Relaxed structures from a DFT study of a regular Zn-O bond near the interface of amorphous Al2O3 on amorphous InGaZn4O7

They can include metastable forms and reference structures, such as a clean host or a free molecule. Learned potentials proposed many of the starting structures, and made any amorphous part.

A reaction's end (Al52Ga11H2In11O155Zn44), relaxed in r2SCAN:
275
Lattice="11 0 0 0 11 0 0 0 25.5228" pbc="T T T"
Al 3.585 1.285 0.112
Zn 3.564 4.412 0.111
Zn 0.478 1.315 0.206
O 8.562 7.725 0.196
Al 10.726 4.575 0.351
Zn 2.249 7.012 0.412
Zn 10.52 7.877 0.445
Zn 5.086 8.702 0.412
Ga 6.662 0.53 0.453
In 7.599 5.802 0.596
O 7.005 9.736 0.585
H 5.144 4.186 0.806
O 3.188 8.87 0.798
Zn 8.584 2.321 1.421
O 6.01 7.175 1.406
O 2.956 5.638 1.482
O 3.9 1.828 1.749
O 10.405 1.577 1.86
O 7.709 4.029 2.006
O 6.813 1.414 2.075
O 10.833 4.487 2.144
O 0.839 7.62 2.09
In 7.721 8.443 2.133
In 5.617 3.226 2.388
Zn 4.473 6.515 2.406
Zn 1.321 5.724 2.609
O 8.729 6.628 2.597
Zn 2.334 8.91 2.642
Zn 10.696 10.914 2.828
O 9.504 9.387 2.967
Ga 3.012 0.951 3.12
O 1.644 10.684 3.06
Zn 0.316 2.797 3.179
O 4.777 4.921 3.461
Zn 10.439 7.689 3.529
In 8.899 4.831 3.637
O 3.771 7.922 3.626
O 6.916 9.577 3.662
Zn 6.31 0.613 3.811
O 2.134 2.449 3.852
O 4.393 10.986 3.851
O 5.517 2.496 4.409
O 1.877 5.491 4.484
Zn 5.218 8.983 4.464
Ga 8.627 10.019 4.614
O 10.158 3.385 4.703
O 10.269 0.173 4.815
In 3.33 3.89 4.767
O 0.887 8.378 4.842
Zn 5.672 5.781 4.938
O 9.906 6.314 5.083
Zn 2.574 7.321 5.08
O 7.523 5.023 5.275
Zn 0.996 10.322 5.267
O 7.648 0.442 5.351
O 6.343 7.406 5.616
Zn 4.325 0.576 5.71
In 0.311 4.835 5.783
O 8.901 8.66 5.827
Zn 9.424 1.577 5.92
Ga 8.117 6.872 5.935
O 2.461 0.275 6.165
In 6.457 3.252 6.195
O 4.621 4.625 6.178
O 5.028 9.775 6.239
In 10.739 7.959 6.612
O 1.813 3.603 6.658
O 3.263 7.729 6.829
Zn 6.645 10.797 6.912
Zn 1.533 1.661 7.023
O 5.424 1.474 7.065
O 8.215 2.482 7.144
Zn 5.372 8.169 7.28
O 0.573 6.181 7.449
O 0.793 9.536 7.409
Zn 2.882 9.623 7.373
O 10.721 1.5 7.591
O 8.735 6.898 7.755
Zn 4.693 5.102 8.052
O 6.275 4.044 8.237
Zn 2.36 6.806 8.225
O 6.761 9.608 8.428
Zn 9.719 2.882 8.542
Ga 1.981 3.85 8.524
Zn 4.25 1.196 8.586
O 5.593 6.762 8.562
Zn 0.071 10.851 8.622
Zn 7.007 2.34 8.786
O 2.578 2.134 8.878
Zn 7.312 5.639 8.867
O 3.864 10.312 8.927
Zn 10.247 5.739 8.955
O 3.105 5.139 9.153
In 8.358 8.517 9.178
O 8.805 4.481 9.345
O 0.401 4.011 9.412
O 9.538 10.155 9.678
O 2.355 7.751 9.846
O 5.704 1.394 9.941
O 8.573 2.05 10.065
Zn 5.704 10.235 10.073
O 10.426 7.17 10.25
O 1.179 10.983 10.242
O 7.532 7.082 10.44
Zn 5.528 7.288 10.414
In 2.855 9.62 10.687
Ga 8.577 0.382 10.812
In 2.154 1.71 10.969
Ga 1.074 7.282 11.045
Ga 8.431 3.688 11.099
Zn 3.466 5.117 11.238
O 6.61 3.918 11.342
O 4.772 8.855 11.256
O 7.205 10.342 11.324
Ga 5.421 2.487 11.384
Zn 0.414 4.411 11.368
Zn 10.801 10.006 11.399
O 3.716 3.194 11.506
Zn 8.984 6.957 11.748
O 3.484 0.325 11.818
O 9.613 4.948 11.834
O 1.698 5.787 12.033
O 4.94 6.146 11.954
O 1.197 8.828 12.036
O 9.79 0.44 12.179
O 0.738 2.678 12.154
O 9.403 8.664 12.642
Zn 6.477 5.314 12.767
O 8.459 2.648 12.867
Zn 4.742 7.851 12.988
Zn 7.743 9.588 13.015
O 5.646 1.63 13.117
Ga 10.192 2.001 13.127
Al 4.131 0.539 13.414
O 8.01 6.241 13.601
Zn 0.015 8.601 13.678
Zn 9.669 5.28 13.785
O 3.006 7.542 13.857
Zn 4.324 3.273 14.046
Al 1.993 6.084 13.994
Ga 7.122 2.428 14.102
Zn 1.59 2.688 14.128
O 6.35 8.326 14.103
O 2.734 4.441 14.191
O 0.202 6.682 14.193
O 3.215 1.671 14.3
O 6.198 4.079 14.323
O 4.235 9.987 14.328
O 0.223 1.245 14.397
O 10.522 3.721 14.378
O 7.215 10.642 14.595
O 1.244 9.623 14.83
Al 2.864 8.922 14.93
Al 7.587 7.318 14.964
Al 5.795 9.764 15.251
Al 0.371 0 15.541
O 7.809 1.893 15.751
O 9.069 7.821 15.836
O 1.804 6.019 15.934
O 9.717 10.421 15.941
Al 8.133 0.184 15.968
Al 5.902 4.783 16.045
O 4.357 5.719 15.972
Al 0.166 6.727 16.023
O 4.602 3.264 16.144
Al 10.763 3.771 16.097
Al 2.959 4.469 16.097
O 1.502 3.26 16.229
O 6.84 6.374 16.225
O 5.34 0.159 16.544
O 10.108 5.414 16.567
O 3.197 8.418 16.58
O 6.381 8.901 16.697
O 0.904 0.531 17.05
O 7.401 4.152 16.977
Al 9.741 8.973 16.968
Al 4.844 1.788 17.081
O 0.339 8.195 17.062
O 9.86 2.856 17.234
Al 3.536 6.519 17.384
Al 1.626 1.995 17.496
Al 7.968 2.527 17.517
Al 8.557 5.364 17.528
O 7.744 0.023 17.72
Al 6.447 7.457 17.79
Al 1.927 8.66 17.82
O 3.289 1.516 17.903
O 3.061 4.765 17.869
Al 6.09 10.245 17.976
O 6.175 2.321 18.188
O 5.048 6.548 18.419
O 7.801 6.593 18.563
O 2.431 7.205 18.612
O 9.489 9.443 18.667
O 2.208 10.042 18.838
O 1.109 2.944 18.893
O 8.789 1.908 19.098
Al 10.212 3.064 19.098
O 9.205 4.576 19.082
O 6.012 8.813 19.082
Al 3.329 0.342 19.234
O 5.085 0.116 19.318
Al 8.934 0.146 19.253
Al 2.523 4.197 19.402
Al 5.753 3.085 19.703
O 3.937 3.112 19.99
O 6.488 4.674 20.055
O 1.176 5.267 20.073
Al 8.233 5.627 20.145
Al 5.226 5.919 20.065
Al 10.019 8.521 20.064
O 0.746 8.415 20.171
O 10.667 0.243 20.284
Al 2.064 6.955 20.326
O 9.361 7.007 20.445
Al 1.185 10.155 20.429
O 3.585 5.601 20.586
Al 5.076 8.623 20.578
O 7.748 10.819 20.572
O 2.462 0.433 20.794
Al 6.087 0.339 20.86
O 10.569 3 20.945
O 3.34 8.331 20.97
O 5.851 2.057 21.137
O 5.893 7.131 21.2
Al 0.675 4.279 21.403
Al 10.711 1.406 21.719
Al 4.114 2.656 21.749
O 9.486 9.167 21.653
O 5.3 9.972 21.668
O 2.308 3.673 22.033
O 8.45 5.569 22.019
O 1.889 6.625 22.136
Al 9.05 7.31 22.182
Al 8.402 10.5 22.261
O 0.943 10.086 22.374
Al 3.35 5.346 22.473
Al 2.354 0.326 22.596
O 9.222 1.084 22.579
O 4.777 4.141 22.561
Al 3.008 8.067 22.744
O 3.952 1.187 22.779
O 10.948 4.784 22.945
O 6.836 0.256 23.045
O 1.076 1.63 22.961
O 7.916 3.373 23.081
Al 5.989 7.144 23.121
O 7.654 7.801 23.106
O 4.236 6.824 23.155
Al 9.172 4.579 23.263
O 10.482 7.467 23.252
Al 10.617 9.289 23.382
Al 5.085 10.502 23.407
Al 6.293 4.076 23.455
O 3.264 9.842 23.477
Al 7.807 1.692 23.606
Al 0.888 6.353 23.652
Al 1.736 3.243 23.808
O 8.965 9.878 23.904
H 5.198 2.163 24.066
O 2.371 5.054 24.074
O 5.764 8.809 24.107
O 6.457 5.652 24.219
O 1.979 7.853 24.225
O 6.037 2.553 24.35
Al 7.697 8.862 24.578
O 3.163 2.739 24.787
Al 2.112 9.565 25.002
O 9.143 4.727 25.069
O 0.297 9.498 25.089
O 4.978 0.264 25.154
O 0.505 3.17 25.155
O 8.184 1.375 25.301
O 0.394 6.135 25.415
O 2.116 0.327 25.464

A reaction's end (Al52Ga11H2In11O155Zn44), relaxed in HSE06:
275
Lattice="11 0 0 0 11 0 0 0 25.5228" pbc="T T T"
Al 3.621 1.341 0.021
H 4.48 6.481 0.018
Zn 3.531 4.385 0.073
Zn 0.567 1.347 0.189
O 5.515 3.905 0.165
O 8.549 7.747 0.161
Al 10.687 4.583 0.331
Zn 2.197 6.989 0.441
Zn 10.505 7.898 0.409
Zn 5.101 8.643 0.391
Ga 6.649 0.496 0.495
O 7.003 9.725 0.567
In 7.571 5.822 0.661
O 3.205 8.862 0.794
Zn 8.618 2.305 1.408
O 2.936 5.572 1.491
O 6.037 7.198 1.481
O 3.955 1.86 1.68
O 10.435 1.56 1.822
O 6.872 1.369 2.096
O 7.768 3.998 2.057
O 10.843 4.471 2.119
O 0.87 7.604 2.092
In 7.754 8.453 2.113
In 5.718 3.2 2.259
Zn 4.436 6.515 2.395
Zn 1.323 5.69 2.614
O 8.717 6.611 2.564
Zn 2.362 8.918 2.628
Zn 10.724 10.906 2.805
O 9.533 9.377 2.941
Ga 3.057 0.969 3.045
O 1.679 10.7 3.037
Zn 0.331 2.791 3.161
O 4.873 4.873 3.314
Zn 10.468 7.694 3.526
In 8.944 4.829 3.638
O 3.788 7.916 3.63
O 6.954 9.588 3.632
O 4.403 0.021 3.838
Zn 6.311 0.646 3.849
O 2.182 2.459 3.79
O 5.555 2.542 4.356
Zn 5.289 8.94 4.441
O 1.946 5.466 4.475
In 3.433 3.869 4.636
Ga 8.637 10.011 4.59
O 10.208 3.395 4.692
O 10.269 0.163 4.79
Zn 5.755 5.717 4.839
O 0.909 8.377 4.853
O 9.96 6.297 5.047
Zn 2.596 7.32 5.086
Zn 0.992 10.317 5.241
O 7.579 5.018 5.276
O 7.668 0.423 5.358
O 6.343 7.368 5.564
Zn 4.259 0.478 5.722
In 0.377 4.824 5.761
O 8.92 8.622 5.765
Zn 9.416 1.545 5.94
Ga 8.119 6.86 5.908
O 4.638 4.636 6.088
O 2.409 0.232 6.21
In 6.446 3.219 6.181
O 5.078 9.743 6.198
In 10.733 7.927 6.59
O 1.802 3.586 6.69
O 3.239 7.733 6.855
Zn 6.626 10.806 6.911
O 5.37 1.46 7.022
Zn 1.519 1.664 7.048
O 8.187 2.46 7.148
Zn 5.324 8.137 7.237
O 0.558 6.164 7.436
Zn 2.773 9.594 7.449
O 0.729 9.482 7.456
O 10.7 1.473 7.606
O 8.73 6.915 7.73
Zn 4.685 5.12 7.975
O 6.257 4.048 8.189
Zn 2.326 6.79 8.245
O 6.759 9.648 8.449
Ga 1.973 3.838 8.543
O 5.6 6.76 8.542
Zn 4.238 1.186 8.582
Zn 9.703 2.862 8.557
Zn 0.038 10.828 8.649
Zn 6.995 2.374 8.806
Zn 7.311 5.633 8.838
O 2.561 2.123 8.908
O 3.836 10.305 8.928
Zn 10.252 5.726 8.973
O 3.12 5.125 9.124
In 8.324 8.518 9.139
O 0.399 4.014 9.437
O 8.791 4.473 9.351
O 9.506 10.125 9.7
O 5.687 1.409 9.937
O 2.357 7.743 9.864
O 8.561 2.046 10.083
Zn 5.703 10.245 10.095
O 10.459 7.127 10.286
O 1.173 10.963 10.257
O 7.542 7.096 10.418
Zn 5.533 7.279 10.405
In 2.85 9.614 10.695
Ga 8.569 0.374 10.824
In 2.143 1.689 10.987
Ga 8.426 3.681 11.116
Ga 1.098 7.264 11.079
Zn 3.476 5.104 11.241
O 4.765 8.846 11.244
Ga 5.405 2.473 11.4
O 6.608 3.893 11.365
Zn 0.409 4.403 11.401
Zn 10.786 9.968 11.404
O 7.181 10.387 11.37
O 3.705 3.181 11.506
Zn 8.986 6.961 11.737
O 3.482 0.316 11.823
O 9.6 4.934 11.855
O 4.95 6.145 11.952
O 1.714 5.771 12.062
O 1.204 8.816 12.054
O 9.796 0.428 12.171
O 0.73 2.656 12.163
O 9.414 8.656 12.659
Zn 6.473 5.299 12.787
O 8.464 2.635 12.897
Zn 4.736 7.855 12.983
Zn 7.753 9.589 13.03
O 5.629 1.633 13.138
Ga 10.19 1.973 13.127
Al 4.115 0.538 13.423
O 8.002 6.242 13.618
Zn 0.029 8.584 13.704
Zn 9.669 5.289 13.807
O 3.014 7.54 13.89
Al 2.017 6.076 14.043
Ga 7.117 2.418 14.12
Zn 4.309 3.255 14.084
O 6.347 8.336 14.102
Zn 1.564 2.698 14.157
O 2.729 4.434 14.241
O 0.234 6.675 14.246
O 3.183 1.665 14.288
O 6.187 4.065 14.344
O 4.23 9.993 14.342
O 0.19 1.254 14.433
O 10.548 3.745 14.402
O 7.217 10.648 14.613
O 1.245 9.639 14.849
Al 7.567 7.322 14.976
Al 2.861 8.928 14.951
Al 5.796 9.768 15.252
Al 0.371 0.009 15.569
O 7.801 1.89 15.774
O 9.034 7.832 15.851
Al 8.129 0.183 15.988
O 4.345 5.685 16.012
O 1.834 6.013 16.002
O 9.717 10.426 15.966
Al 10.767 3.782 16.119
Al 5.896 4.777 16.058
Al 0.201 6.712 16.067
O 4.591 3.242 16.164
Al 2.968 4.432 16.154
O 6.805 6.378 16.226
O 1.497 3.26 16.27
O 5.332 0.166 16.558
O 10.11 5.427 16.596
O 3.183 8.419 16.594
O 6.365 8.903 16.693
O 7.398 4.162 16.978
Al 9.731 8.966 16.97
O 0.907 0.548 17.071
Al 4.842 1.783 17.115
O 0.332 8.195 17.07
O 9.848 2.887 17.25
Al 3.499 6.49 17.399
Al 1.621 2.005 17.541
Al 7.964 2.541 17.525
Al 8.553 5.367 17.544
O 7.738 0.009 17.73
Al 6.417 7.457 17.784
Al 1.923 8.655 17.832
O 3.289 1.534 17.947
O 3.07 4.723 17.938
Al 6.083 10.245 17.971
O 6.171 2.337 18.206
O 5.015 6.565 18.426
O 7.776 6.598 18.561
O 2.41 7.193 18.618
O 9.487 9.436 18.669
O 2.218 10.038 18.839
O 1.092 2.944 18.934
O 8.79 1.898 19.087
Al 10.195 3.078 19.103
O 9.166 4.58 19.1
O 5.986 8.822 19.065
Al 8.941 0.14 19.237
O 5.091 0.127 19.326
Al 3.332 0.339 19.252
Al 2.511 4.185 19.495
Al 5.744 3.092 19.72
O 6.449 4.688 20.048
O 3.95 3.097 20.11
O 1.131 5.297 20.071
Al 8.177 5.635 20.146
Al 5.19 5.927 20.059
O 0.734 8.413 20.143
Al 10.009 8.513 20.062
O 10.681 0.252 20.266
Al 2.022 6.959 20.323
Al 1.187 10.145 20.423
O 9.332 7.007 20.457
O 3.569 5.568 20.616
Al 5.048 8.638 20.552
O 7.766 10.8 20.56
O 2.455 0.416 20.791
Al 6.113 0.332 20.856
O 10.522 3.029 20.941
O 3.319 8.333 20.955
O 5.917 2.056 21.143
O 5.881 7.153 21.152
Al 0.558 4.363 21.419
O 9.541 9.19 21.649
Al 10.746 1.43 21.664
O 5.312 9.97 21.656
Al 4.277 2.615 21.844
O 2.177 3.764 22.025
O 8.382 5.552 22.015
O 1.84 6.645 22.129
Al 9.049 7.295 22.183
Al 8.416 10.479 22.23
O 0.966 10.062 22.36
O 9.241 1.122 22.525
Al 3.278 5.317 22.475
Al 2.354 0.317 22.582
Al 2.978 8.067 22.724
O 3.968 1.138 22.771
O 4.714 4.071 22.81
O 1.072 1.617 22.922
O 6.846 0.31 22.996
O 10.784 4.812 22.962
Al 6.009 7.21 23.035
O 7.649 7.948 22.983
O 4.235 6.819 23.064
Al 8.949 4.59 23.34
O 10.455 7.486 23.269
O 7.556 3.376 23.396
Al 10.627 9.302 23.363
Al 5.077 10.548 23.38
Al 7.902 1.656 23.542
O 3.27 9.832 23.474
Al 0.845 6.351 23.658
Al 1.65 3.269 23.757
O 8.975 9.937 23.897
Al 6.039 4.215 23.997
O 2.285 5.085 24.067
O 5.762 8.84 24.088
O 6.565 5.873 24.174
O 1.989 7.838 24.232
Al 7.697 8.883 24.542
O 3.019 2.737 24.754
H 4.269 6.598 24.817
Al 2.136 9.555 24.996
O 5.052 0.401 25.075
O 0.402 3.169 25.092
O 9.074 4.739 25.122
O 0.316 9.508 25.068
O 8.018 1.473 25.265
O 0.346 6.148 25.418
O 2.174 0.317 25.465

A reaction's end (Al52Ga11H2In11O155Zn44), relaxed in HSE06:
275
Lattice="11 0 0 0 11 0 0 0 25.5228" pbc="T T T"
Al 3.592 1.281 0.087
Zn 3.563 4.404 0.106
Zn 0.489 1.33 0.184
O 8.562 7.724 0.188
Al 10.742 4.585 0.323
Ga 6.669 0.523 0.436
Zn 2.248 7.022 0.39
Zn 10.526 7.88 0.417
Zn 5.095 8.691 0.394
In 7.612 5.805 0.585
O 7.008 9.73 0.568
H 5.18 4.168 0.806
O 3.19 8.872 0.769
Zn 8.587 2.315 1.404
O 6.02 7.173 1.396
O 2.973 5.653 1.456
O 3.903 1.819 1.725
O 10.42 1.579 1.845
O 6.82 1.41 2.048
O 7.729 4.04 1.993
O 10.867 4.497 2.105
O 0.844 7.624 2.082
In 7.726 8.443 2.114
In 5.644 3.229 2.38
Zn 4.48 6.514 2.404
Zn 1.337 5.731 2.585
O 8.722 6.629 2.589
Zn 2.341 8.922 2.611
Zn 10.697 10.921 2.823
O 9.501 9.39 2.954
Ga 3.022 0.968 3.106
O 1.656 10.696 3.055
Zn 0.319 2.822 3.158
O 4.764 4.911 3.455
Zn 10.438 7.697 3.517
In 8.888 4.844 3.634
O 3.773 7.934 3.615
O 6.923 9.577 3.634
Zn 6.321 0.639 3.816
O 2.154 2.472 3.837
O 4.397 0.035 3.87
O 5.65 2.521 4.373
O 1.87 5.51 4.478
Zn 5.246 8.972 4.456
Ga 8.62 10.002 4.599
O 10.168 3.433 4.668
O 10.258 0.166 4.805
In 3.304 3.928 4.752
O 0.877 8.386 4.847
Zn 5.686 5.736 4.94
O 9.903 6.325 5.076
Zn 2.571 7.352 5.072
Zn 0.984 10.323 5.248
O 7.537 5.027 5.282
O 7.655 0.408 5.365
O 6.327 7.385 5.602
Zn 4.274 0.511 5.742
In 0.305 4.852 5.766
O 8.892 8.647 5.811
Ga 8.103 6.871 5.927
Zn 9.394 1.514 5.962
O 2.412 0.252 6.2
In 6.456 3.227 6.199
O 4.608 4.587 6.165
O 5.044 9.751 6.226
In 10.72 7.948 6.593
O 1.775 3.612 6.666
O 3.229 7.733 6.842
Zn 6.618 10.794 6.916
O 5.386 1.467 7.045
Zn 1.511 1.672 7.04
O 8.195 2.463 7.158
Zn 5.322 8.143 7.263
O 0.539 6.179 7.439
O 0.741 9.498 7.443
Zn 2.796 9.607 7.431
O 10.7 1.479 7.608
O 8.711 6.913 7.751
Zn 4.687 5.098 8.04
O 6.272 4.049 8.216
Zn 2.32 6.802 8.238
Ga 1.96 3.851 8.529
O 6.748 9.639 8.456
Zn 4.236 1.195 8.591
Zn 9.704 2.868 8.562
O 5.585 6.758 8.562
Zn 0.043 10.831 8.645
Zn 6.995 2.364 8.812
O 2.556 2.138 8.886
Zn 7.311 5.643 8.854
O 3.832 10.315 8.933
Zn 10.237 5.738 8.974
O 3.094 5.136 9.136
In 8.321 8.524 9.152
O 0.388 4.015 9.424
O 8.79 4.478 9.359
O 9.507 10.133 9.696
O 5.684 1.407 9.946
O 2.349 7.757 9.856
O 8.56 2.049 10.085
Zn 5.699 10.25 10.101
O 10.45 7.138 10.286
O 1.174 10.974 10.252
O 7.536 7.104 10.432
Zn 5.528 7.287 10.418
In 2.848 9.621 10.697
Ga 8.571 0.379 10.828
In 2.145 1.698 10.974
Ga 8.423 3.685 11.117
Ga 1.092 7.275 11.07
Zn 3.469 5.106 11.253
O 4.761 8.854 11.254
Ga 5.406 2.477 11.403
O 6.606 3.897 11.369
Zn 0.405 4.407 11.388
Zn 10.788 9.981 11.401
O 7.184 10.388 11.369
O 3.704 3.182 11.49
Zn 8.985 6.967 11.744
O 3.473 0.323 11.83
O 9.6 4.937 11.852
O 4.944 6.147 11.959
O 1.202 8.825 12.047
O 1.706 5.779 12.052
O 9.801 0.439 12.17
O 0.737 2.665 12.156
O 9.409 8.668 12.656
Zn 6.472 5.305 12.788
O 8.466 2.638 12.893
Zn 4.737 7.857 12.991
Zn 7.748 9.592 13.031
O 5.632 1.636 13.139
Ga 10.197 1.985 13.127
Al 4.118 0.54 13.426
O 8.005 6.247 13.615
Zn 0.026 8.596 13.695
Zn 9.669 5.287 13.801
O 3.006 7.547 13.876
Al 2.004 6.084 14.018
Ga 7.124 2.421 14.119
Zn 1.579 2.696 14.141
Zn 4.324 3.256 14.094
O 6.348 8.334 14.11
O 2.741 4.442 14.212
O 0.216 6.683 14.217
O 3.199 1.669 14.304
O 6.199 4.068 14.344
O 4.232 9.993 14.345
O 0.207 1.251 14.418
O 10.545 3.737 14.391
O 7.218 10.644 14.615
O 1.246 9.636 14.85
Al 2.861 8.927 14.947
Al 7.577 7.323 14.976
Al 5.797 9.768 15.26
Al 0.37 0.009 15.561
O 7.809 1.888 15.77
O 9.05 7.831 15.849
Al 8.129 0.18 15.99
O 4.358 5.709 15.985
O 1.817 6.019 15.954
Al 0.184 6.723 16.041
O 9.718 10.425 15.959
Al 10.775 3.782 16.107
Al 2.964 4.467 16.114
Al 5.904 4.782 16.058
O 1.509 3.267 16.246
O 4.608 3.257 16.168
O 6.825 6.376 16.228
O 5.347 0.161 16.558
O 10.114 5.424 16.578
O 3.19 8.415 16.591
O 6.368 8.898 16.703
O 7.407 4.158 16.981
Al 9.738 8.972 16.973
O 0.904 0.549 17.062
Al 4.855 1.783 17.106
O 0.336 8.193 17.067
O 9.862 2.883 17.242
Al 3.532 6.517 17.387
Al 1.635 2.003 17.511
Al 7.978 2.538 17.521
Al 8.57 5.356 17.54
O 7.745 0.004 17.734
Al 6.445 7.451 17.789
Al 1.923 8.655 17.828
O 3.295 1.512 17.915
O 3.068 4.765 17.881
Al 6.093 10.237 17.981
O 6.189 2.326 18.2
O 5.044 6.556 18.424
O 7.799 6.585 18.56
O 2.425 7.199 18.613
O 9.5 9.445 18.671
O 2.206 10.039 18.838
O 1.115 2.951 18.903
O 8.805 1.9 19.083
Al 10.217 3.065 19.099
O 9.205 4.576 19.094
O 6.021 8.808 19.084
Al 3.333 0.33 19.235
O 5.089 0.11 19.319
Al 8.938 0.141 19.252
Al 2.533 4.202 19.414
Al 5.758 3.09 19.709
O 3.946 3.116 19.991
O 6.488 4.678 20.056
O 1.182 5.267 20.076
Al 8.23 5.635 20.143
Al 5.227 5.921 20.063
Al 10.025 8.527 20.067
O 0.751 8.417 20.171
O 10.669 0.24 20.284
Al 2.072 6.952 20.324
O 9.348 7.023 20.439
Al 1.186 10.157 20.427
O 3.589 5.599 20.582
Al 5.085 8.62 20.574
O 7.755 10.822 20.572
O 2.465 0.427 20.787
Al 6.095 0.338 20.861
O 10.572 2.996 20.943
O 3.353 8.324 20.961
O 5.855 2.056 21.134
O 5.898 7.129 21.197
Al 0.68 4.271 21.396
Al 10.718 1.401 21.714
Al 4.121 2.658 21.745
O 9.494 9.172 21.654
O 5.306 9.97 21.66
O 2.315 3.674 22.02
O 8.459 5.573 22.011
O 1.901 6.625 22.125
Al 9.053 7.312 22.176
Al 8.411 10.505 22.257
O 0.945 10.097 22.368
Al 3.354 5.347 22.463
Al 2.359 0.33 22.587
O 9.228 1.086 22.576
O 4.782 4.144 22.552
Al 3.022 8.064 22.729
O 3.954 1.19 22.769
O 1.084 1.636 22.945
O 10.953 4.788 22.93
O 6.841 0.257 23.027
O 7.926 3.38 23.075
O 4.244 6.821 23.148
Al 5.995 7.141 23.112
O 7.659 7.795 23.102
O 10.489 7.467 23.235
Al 9.18 4.585 23.254
Al 6.301 4.079 23.439
Al 10.621 9.287 23.364
Al 5.091 10.497 23.394
O 3.272 9.842 23.457
Al 7.805 1.697 23.59
Al 0.896 6.355 23.631
Al 1.746 3.248 23.79
O 8.968 9.875 23.895
H 5.213 2.152 24.031
O 2.375 5.055 24.057
O 5.771 8.806 24.091
O 6.464 5.648 24.213
O 1.986 7.858 24.199
O 6.043 2.551 24.318
Al 7.7 8.858 24.566
O 3.164 2.739 24.776
Al 2.117 9.568 24.971
O 4.989 0.266 25.133
O 0.51 3.178 25.126
O 9.155 4.741 25.055
O 0.305 9.495 25.067
O 8.18 1.376 25.28
O 2.122 0.328 25.433
O 0.405 6.145 25.391
